Relaxed point defects in MgHg3Te4 (P-43m)

Each is one defect in a periodic cell, named by the atoms that it adds and removes. Nearby atoms may have rearranged, and its site needn't be the most stable one. Unless it was free, the lattice is the bulk crystal's, which may come from another functional.

One interstitial S atom (Hg24Mg8STe32), relaxed in r2SCAN+rVV10 with the lattice free:
65
Lattice="0.0113 13.0489 0.0034 0.014 0.0032 12.8963 13.1276 13.0633 12.913" pbc="T T T"
Mg 0.021 0.045 0.034
Mg 0.03 6.505 0.079
Te 1.669 14.591 1.74
Te 1.705 7.906 1.841
Hg 0.025 9.773 3.127
S 0.442 5.368 4.126
Te 1.621 11.466 4.799
Te 2.509 5.221 5.397
Hg 3.059 9.643 6.398
Hg 3.084 15.7 6.376
Mg 6.599 6.586 6.508
Mg 6.562 13.05 6.505
Te 4.874 11.368 7.947
Te 4.914 17.89 7.862
Te 1.51 8.039 8.046
Te 8.197 14.584 8.153
Te 8.219 21.139 8.218
Te 1.579 14.464 8.27
Hg 3.505 6.579 9.518
Hg 0.072 9.896 9.591
Hg 6.587 16.434 9.558
Hg 6.557 9.898 9.656
Hg 3.576 12.956 9.829
Te 1.658 5.044 11.209
Te 8.203 18.071 11.18
Te 4.917 8.228 11.289
Te 1.66 11.466 11.325
Te 8.195 11.532 11.28
Te 5.001 14.809 11.34
Te 11.558 14.786 11.367
Hg 2.953 3.154 12.773
Mg 6.557 6.575 12.825
Hg 9.657 9.709 12.833
Hg 9.499 16.194 12.764
Hg 2.963 9.545 12.914
Mg 6.556 13.105 12.917
Te 4.861 11.373 14.29
Te 4.954 17.873 14.28
Te 11.277 17.952 14.261
Te 11.512 24.421 14.382
Te 8.179 21.136 14.541
Te 8.242 14.544 14.603
Hg 12.849 16.226 15.813
Hg 6.684 10.038 15.921
Hg 6.708 16.484 15.959
Hg 4.015 6.589 16.163
Hg 3.575 12.901 16.219
Hg 10.178 12.997 16.201
Hg 10.095 19.636 16.154
Te 8.215 11.579 17.701
Te 5.13 14.686 17.685
Te 8.224 18.073 17.711
Te 5.194 8.436 17.833
Te 11.552 14.756 17.847
Te 11.44 21.402 17.813
Mg 13.033 19.53 19.158
Hg 9.617 16.263 19.33
Hg 9.543 9.781 19.361
Mg 13.135 26.078 19.391
Te 11.472 17.921 20.824
Te 11.437 11.397 20.875
Hg 13.139 16.465 22.532
Hg 10.186 19.617 22.631
Hg 10.093 13.067 22.656
Te 11.643 21.308 24.286
